Relaxed structures: Ir(111) on NaTaO3(120) (orthorhombic perovskite structure)

The metal film is strained to fit the substrate, and the learned potential PET-MAD placed it. DFT then relaxed the substrate's upper half and the film's two nearest planes, with the rest of the film rigid.

The substrate's slab alone (12 Na, 36 O and 12 Ta atoms), relaxed in r2SCAN+rVV10:
60
Lattice="0 5.4348 0 -13.4578 0 0 0 0 29.6165" pbc="T T F"
O -7.505 2.394 5.5
O -0.742 2.778 5.554
Na -9.677 2.643 6.118
Na -2.933 2.764 6.199
O -9.87 4.863 6.743
O -3.122 0.544 6.775
O -5.266 4.085 6.869
Ta -13.196 2.761 7.012
Ta -6.6 2.755 6.979
O -11.685 1.618 7.057
O -12.685 4.512 7.476
O -5.806 1.216 7.7
Ta -10.954 5.404 8.044
Ta -4.253 5.406 8.034
Na -1.227 0.015 8.257
O -7.878 3.179 8.258
O -0.876 2.279 8.396
Na -7.748 0.028 8.475
O -3.192 3.898 8.657
O -9.702 1.158 8.953
O -10.445 3.878 9.247
O -3.39 1.219 9.373
O -5.603 4.974 9.793
O -12.241 0.422 9.888
Na -12.334 2.703 10.043
Ta -9.039 2.717 9.982
Ta -2.276 2.718 9.986
Na -5.39 2.648 10.107
O -1.087 4.294 10.298
O -7.465 1.577 10.545
O -8.154 4.29 10.794
O -1.099 1.558 11.023
Na -10.235 5.358 11.234
Ta -13.342 0 11.332
Ta -6.577 0 11.334
Na -3.275 5.422 11.275
O -3.371 3.145 11.43
O -10.007 2.262 11.529
O -12.271 3.909 11.935
O -5.16 1.154 12.069
O -5.926 3.865 12.361
O -12.382 1.149 12.664
Na -7.909 2.778 12.862
O -1.271 5.012 12.946
O -7.708 0.475 13.063
Na -0.953 2.737 13.052
Ta -11.376 2.702 13.279
Ta -4.675 2.68 13.272
O -9.928 4.093 13.53
O -2.938 1.805 13.855
O -3.949 4.343 14.24
Ta -2.441 0.048 14.31
Ta -9.018 0.093 14.317
O -10.228 1.534 14.455
O -12.535 3.213 14.54
O -5.75 2.143 14.58
Na -12.76 5.418 15.102
Na -5.961 5.342 15.174
O -1.469 0.037 15.787
O -8.14 5.052 15.779

The substrate's slab alone (12 Na, 36 O and 12 Ta atoms), relaxed in r2SCAN+rVV10:
60
Lattice="0 5.4348 0 -13.4578 0 0 0 0 29.6165" pbc="T T F"
O -7.505 2.394 5.5
O -0.742 2.778 5.554
Na -9.677 2.643 6.118
Na -2.933 2.764 6.199
O -9.87 4.863 6.743
O -3.122 0.544 6.775
O -5.266 4.085 6.869
Ta -13.196 2.761 7.012
Ta -6.6 2.755 6.979
O -11.685 1.618 7.057
O -12.685 4.512 7.476
O -5.806 1.216 7.7
Ta -10.954 5.404 8.044
Ta -4.253 5.406 8.034
Na -1.227 0.015 8.257
O -7.878 3.179 8.258
O -0.876 2.279 8.396
Na -7.748 0.028 8.475
O -3.192 3.898 8.657
O -9.702 1.158 8.953
O -10.445 3.878 9.247
O -3.39 1.219 9.373
O -5.603 4.974 9.793
O -12.241 0.422 9.888
Na -12.334 2.703 10.043
Ta -9.039 2.717 9.982
Ta -2.276 2.718 9.986
Na -5.39 2.648 10.107
O -1.087 4.294 10.298
O -7.465 1.577 10.545
O -8.15 4.285 10.798
O -1.111 1.549 11.015
Na -10.223 5.365 11.213
Ta -6.574 0.001 11.337
Ta -13.34 5.434 11.332
Na -3.271 5.428 11.279
O -3.373 3.147 11.429
O -10.014 2.254 11.523
O -12.225 3.939 11.944
O -5.169 1.164 12.07
O -5.91 3.881 12.374
O -12.432 1.192 12.65
Na -7.868 2.751 12.837
O -1.271 4.989 12.932
O -7.738 0.469 13.06
Na -0.934 2.726 13.052
Ta -11.362 2.692 13.284
Ta -4.658 2.686 13.275
O -9.817 3.946 13.611
O -2.927 1.787 13.837
Ta -9.017 0.043 14.335
Ta -2.413 0.041 14.311
O -3.922 4.33 14.266
O -10.349 1.376 14.446
O -12.493 3.259 14.545
O -5.737 2.145 14.578
Na -12.685 0.036 15.134
Na -5.94 5.361 15.19
O -1.414 0.065 15.772
O -8.114 5.114 15.812

The strained film alone (48 Ir atoms), relaxed in r2SCAN+rVV10:
48
Lattice="0 5.4348 0 -13.4578 0 0 0 0 29.6165" pbc="T T F"
Ir -9.809 0.358 17.97
Ir -5.323 0.358 17.97
Ir -0.837 0.358 17.97
Ir -12.052 1.717 17.97
Ir -7.566 1.717 17.97
Ir -3.08 1.717 17.97
Ir -9.809 3.076 17.97
Ir -5.323 3.076 17.97
Ir -0.837 3.076 17.97
Ir -12.052 4.434 17.97
Ir -7.566 4.434 17.97
Ir -3.08 4.434 17.97
Ir -12.764 0.358 20.17
Ir -8.278 0.358 20.17
Ir -3.793 0.358 20.17
Ir -10.521 1.717 20.17
Ir -6.036 1.717 20.17
Ir -1.55 1.717 20.17
Ir -12.764 3.075 20.17
Ir -8.278 3.075 20.17
Ir -3.793 3.075 20.17
Ir -10.521 4.434 20.17
Ir -6.036 4.434 20.17
Ir -1.55 4.434 20.17
Ir -11.252 0.358 22.381
Ir -6.766 0.358 22.381
Ir -2.28 0.358 22.381
Ir -9.009 1.717 22.381
Ir -4.523 1.717 22.381
Ir -0.037 1.717 22.381
Ir -11.252 3.075 22.381
Ir -6.766 3.075 22.381
Ir -2.28 3.075 22.381
Ir -9.009 4.434 22.381
Ir -4.523 4.434 22.381
Ir -0.037 4.434 22.381
Ir -9.756 0.358 24.595
Ir -5.271 0.358 24.595
Ir -0.785 0.358 24.595
Ir -11.999 1.717 24.595
Ir -7.513 1.717 24.595
Ir -3.027 1.717 24.595
Ir -9.756 3.075 24.595
Ir -5.271 3.075 24.595
Ir -0.785 3.075 24.595
Ir -11.999 4.434 24.595
Ir -7.513 4.434 24.595
Ir -3.027 4.434 24.595
